Relaxed structures: Fm-3m MnS(100) on R-3c Al2O3(11-23)

3 cells of MnS(100) on 2 of Al2O3(11-23), with [01-3] along [1-100]; the film is strained by +3.7% and −1.6% in the plane and −0.4% along its normal. The learned potential PET-MAD placed the film on the substrate, for up to three pairs of terminations. DFT then relaxed up to 6 Å on each side of the interface, with the rest of the substrate held and the rest of the film rigid, and the same atoms of each slab alone.

The interface (64 Al, 42 Mn, 96 O and 42 S atoms), relaxed in r2SCAN+rVV10:
244
Lattice="2.2049 7.9246 0 -10.229 0 0 0 0 48" pbc="T T F"
Al -5.813 0.337 7.273
Al -0.699 0.337 7.273
O -7.489 0.616 7.282
O -2.375 0.616 7.282
O -6.798 3.357 7.442
O -1.683 3.357 7.442
O -6.132 5.739 7.467
O -1.018 5.739 7.467
O -4.039 3.881 7.553
O 1.076 3.881 7.553
Al -7.748 4.957 7.627
Al -2.634 4.957 7.627
O -3.515 6.601 7.7
O 1.599 6.601 7.7
O -9.819 1.463 7.78
O -4.705 1.463 7.78
Al -8.183 2.3 7.767
Al -3.068 2.3 7.767
Al -5.519 4.222 8.458
Al -0.405 4.222 8.458
Al -5.453 6.993 8.481
Al -0.339 6.993 8.481
O -7.453 4.918 9.451
O -2.339 4.918 9.451
Al -4.86 1.388 9.641
Al 0.255 1.388 9.641
O -8.221 2.165 9.609
O -3.106 2.165 9.609
O -6.737 7.645 9.589
O -1.623 7.645 9.589
O -6.328 0.231 9.713
O -1.214 0.231 9.713
O -4.831 5.72 9.755
O 0.283 5.72 9.755
Al -8.204 6.515 9.834
Al -3.09 6.515 9.834
O -5.661 3.009 9.928
O -0.547 3.009 9.928
Al -7.439 3.528 10.596
Al -2.324 3.528 10.596
Al -7.76 0.737 10.825
Al -2.645 0.737 10.825
O -9.59 1.24 11.489
O -4.476 1.24 11.489
O -8.905 4.016 11.647
O -3.791 4.016 11.647
Al -4.905 5.634 11.648
Al 0.209 5.634 11.648
O -8.23 6.443 11.647
O -3.115 6.443 11.647
O -7.023 2.07 11.881
O -1.909 2.07 11.881
Al -5.233 2.879 11.881
Al -0.119 2.879 11.881
O -6.348 4.497 11.881
O -1.233 4.497 11.881
O -5.673 7.27 12.05
O -0.558 7.27 12.05
Al -7.463 7.768 12.688
Al -2.348 7.768 12.688
Al -7.79 5.013 12.921
Al -2.676 5.013 12.921
O -4.466 5.512 13.559
O 0.649 5.512 13.559
O -5.995 0.361 13.728
O -0.881 0.361 13.728
Al -7.11 1.978 13.729
Al -1.996 1.978 13.729
O -5.32 2.788 13.728
O -0.206 2.788 13.728
O -8.553 0.841 13.962
O -3.438 0.841 13.962
O -7.023 6.339 13.962
O -1.909 6.339 13.962
Al -5.233 7.148 13.961
Al -0.119 7.148 13.961
O -7.878 3.615 14.131
O -2.763 3.615 14.131
Al -4.553 4.113 14.769
Al 0.561 4.113 14.769
Al -4.881 1.358 15.002
Al 0.234 1.358 15.002
O -6.671 1.856 15.639
O -1.556 1.856 15.639
O -5.995 4.63 15.808
O -0.881 4.63 15.808
Al -7.11 6.247 15.809
Al -1.996 6.247 15.809
O -5.32 7.057 15.808
O -0.206 7.057 15.808
O -9.228 2.683 16.043
O -4.114 2.683 16.043
Al -7.438 3.492 16.042
Al -2.323 3.492 16.042
O -8.553 5.11 16.043
O -3.438 5.11 16.043
O -7.878 7.884 16.212
O -2.763 7.884 16.212
Al -6.758 0.457 16.85
Al -1.643 0.457 16.85
Al -4.881 5.627 17.082
Al 0.234 5.627 17.082
O -6.671 6.125 17.72
O -1.556 6.125 17.72
O -8.2 0.974 17.889
O -3.086 0.974 17.889
Al -9.315 2.592 17.89
Al -4.201 2.592 17.89
O -7.525 3.401 17.889
O -2.411 3.401 17.889
O -5.641 1.461 18.115
O -0.527 1.461 18.115
O -4.103 6.943 18.108
O 1.012 6.943 18.108
Al -7.43 7.77 18.126
Al -2.316 7.77 18.126
O -4.967 4.224 18.299
O 0.147 4.224 18.298
Al -6.764 4.732 18.944
Al -1.65 4.732 18.944
Al -7.087 1.975 19.162
Al -1.973 1.975 19.162
O -8.885 2.463 19.838
O -3.771 2.462 19.838
Al -4.167 6.846 19.933
Al 0.947 6.845 19.933
O -8.202 5.24 20.005
O -3.088 5.24 20.005
O -7.531 7.679 19.974
O -2.416 7.678 19.974
O -6.326 3.29 20.226
O -1.211 3.29 20.226
Al -4.55 4.093 20.213
Al 0.565 4.093 20.213
O -5.627 5.728 20.192
O -0.513 5.728 20.192
O -7.128 0.568 20.302
O -2.014 0.568 20.301
Al -9.025 1.102 21.095
Al -3.911 1.102 21.095
Al -7.002 6.288 21.286
Al -1.888 6.287 21.286
O -3.734 6.762 21.943
O 1.381 6.762 21.943
Al -6.812 0.449 22.107
Al -1.698 0.449 22.107
Al -6.379 3.216 22.103
Al -1.265 3.217 22.103
O -4.707 4.035 22.069
O 0.408 4.035 22.069
O -5.355 1.535 22.173
O -0.241 1.535 22.173
O -6.244 7.603 22.209
O -1.13 7.603 22.209
O -7.79 2.048 22.354
O -2.675 2.048 22.354
O -7.16 4.861 22.521
O -2.046 4.861 22.522
Al -3.75 5.235 22.871
Al 1.364 5.235 22.871
Mn -9.186 1.958 23.914
Mn -4.071 1.958 23.914
S -6.209 2.736 24.987
S -1.094 2.736 24.987
S -4.038 5.62 25.033
S 1.076 5.62 25.033
Mn -6.567 5.304 25.221
Mn -1.453 5.304 25.221
S -6.606 7.912 25.26
S -1.492 7.912 25.26
Mn -6.284 0.27 25.461
Mn -1.169 0.27 25.462
Mn -8.78 0.246 27.74
Mn -3.666 0.246 27.74
Mn -6.346 2.829 27.661
Mn -1.232 2.829 27.661
S -6.491 5.396 27.705
S -1.376 5.396 27.705
S -6.235 0.089 27.827
S -1.12 0.089 27.827
S -8.895 2.794 27.782
S -3.781 2.794 27.782
Mn -3.929 5.291 27.817
Mn 1.186 5.291 27.817
S -8.785 0.139 30.315
Mn -6.228 0.139 30.315
S -3.671 0.139 30.315
Mn -1.113 0.139 30.315
Mn -8.903 2.78 30.315
S -6.345 2.78 30.315
Mn -3.788 2.78 30.315
S -1.231 2.78 30.315
Mn -6.463 5.422 30.315
S -3.906 5.422 30.315
Mn -1.348 5.422 30.315
S 1.209 5.422 30.315
Mn -8.775 0.15 32.878
S -6.217 0.15 32.878
Mn -3.66 0.15 32.878
S -1.103 0.15 32.878
S -8.892 2.792 32.878
Mn -6.335 2.792 32.878
S -3.778 2.792 32.878
Mn -1.22 2.792 32.878
S -6.452 5.433 32.878
Mn -3.895 5.433 32.878
S -1.338 5.433 32.878
Mn 1.219 5.433 32.878
S -8.764 0.161 35.44
Mn -6.207 0.161 35.44
S -3.65 0.161 35.44
Mn -1.093 0.161 35.44
Mn -8.882 2.803 35.44
S -6.324 2.803 35.44
Mn -3.767 2.803 35.44
S -1.21 2.803 35.44
Mn -6.442 5.445 35.44
S -3.885 5.445 35.44
Mn -1.327 5.445 35.44
S 1.23 5.445 35.44
S -6.209 0.164 37.999
S -1.094 0.164 37.996
S -8.883 2.805 37.999
S -3.769 2.806 37.996
S -6.443 5.447 37.996
S -1.329 5.447 37.999
Mn -8.766 0.16 38.077
Mn -3.651 0.161 38.078
Mn -6.325 2.803 38.078
Mn -1.212 2.802 38.077
Mn -3.887 5.443 38.077
Mn 1.229 5.444 38.078
Mn -6.207 0.159 40.502
Mn -1.092 0.16 40.499
Mn -8.882 2.801 40.502
Mn -3.767 2.801 40.499
Mn -6.442 5.443 40.499
Mn -1.327 5.442 40.502
S -8.764 0.164 40.682
S -3.652 0.162 40.683
S -6.327 2.804 40.683
S -1.21 2.806 40.682
S -3.885 5.447 40.682
S 1.227 5.445 40.683

The strained slab of Fm-3m MnS(100) alone (42 Mn and 42 S atoms), relaxed in r2SCAN+rVV10:
84
Lattice="2.2049 7.9246 0 -10.229 0 0 0 0 28.8" pbc="T T F"
S -8.837 0.137 6.631
S -3.722 0.137 6.631
S -6.397 2.778 6.631
S -1.282 2.778 6.631
S -3.957 5.42 6.631
S 1.157 5.42 6.631
Mn -6.297 0.106 6.828
Mn -1.182 0.106 6.828
Mn -8.972 2.748 6.828
Mn -3.857 2.748 6.828
Mn -6.532 5.389 6.828
Mn -1.417 5.389 6.828
Mn -8.806 0.164 9.201
Mn -3.691 0.164 9.201
Mn -6.366 2.806 9.201
Mn -1.251 2.806 9.201
Mn -3.926 5.448 9.201
Mn 1.188 5.448 9.201
S -6.257 0.152 9.293
S -1.142 0.152 9.293
S -8.931 2.794 9.293
S -3.817 2.794 9.293
S -6.492 5.435 9.293
S -1.377 5.435 9.293
S -8.824 0.142 11.837
Mn -6.267 0.142 11.837
S -3.71 0.142 11.837
Mn -1.153 0.142 11.837
Mn -8.942 2.783 11.837
S -6.385 2.783 11.837
Mn -3.827 2.783 11.837
S -1.27 2.783 11.837
Mn -6.502 5.425 11.837
S -3.945 5.425 11.837
Mn -1.387 5.425 11.837
S 1.17 5.425 11.837
Mn -8.814 0.153 14.4
S -6.257 0.153 14.4
Mn -3.699 0.153 14.4
S -1.142 0.153 14.4
S -8.931 2.795 14.4
Mn -6.374 2.795 14.4
S -3.817 2.795 14.4
Mn -1.26 2.795 14.4
S -6.492 5.436 14.4
Mn -3.934 5.436 14.4
S -1.377 5.436 14.4
Mn 1.18 5.436 14.4
S -8.803 0.164 16.962
Mn -6.246 0.164 16.962
S -3.689 0.164 16.962
Mn -1.132 0.164 16.962
Mn -8.921 2.806 16.962
S -6.364 2.806 16.962
Mn -3.806 2.806 16.962
S -1.249 2.806 16.962
Mn -6.481 5.448 16.962
S -3.924 5.448 16.962
Mn -1.367 5.448 16.962
S 1.191 5.448 16.962
S -6.248 0.167 19.52
S -1.133 0.167 19.518
S -8.923 2.808 19.52
S -3.808 2.809 19.518
S -1.368 5.45 19.52
S -6.483 5.45 19.518
Mn -8.805 0.163 19.599
Mn -3.69 0.164 19.599
Mn -6.364 2.806 19.599
Mn -1.251 2.805 19.599
Mn -3.926 5.446 19.599
Mn 1.19 5.447 19.599
Mn -6.246 0.162 22.024
Mn -1.131 0.163 22.021
Mn -8.921 2.804 22.024
Mn -3.806 2.804 22.021
Mn -6.481 5.446 22.021
Mn -1.367 5.445 22.024
S -8.803 0.167 22.204
S -3.692 0.165 22.205
S -6.366 2.807 22.205
S -1.249 2.809 22.204
S 1.188 5.448 22.205
S -3.924 5.45 22.204
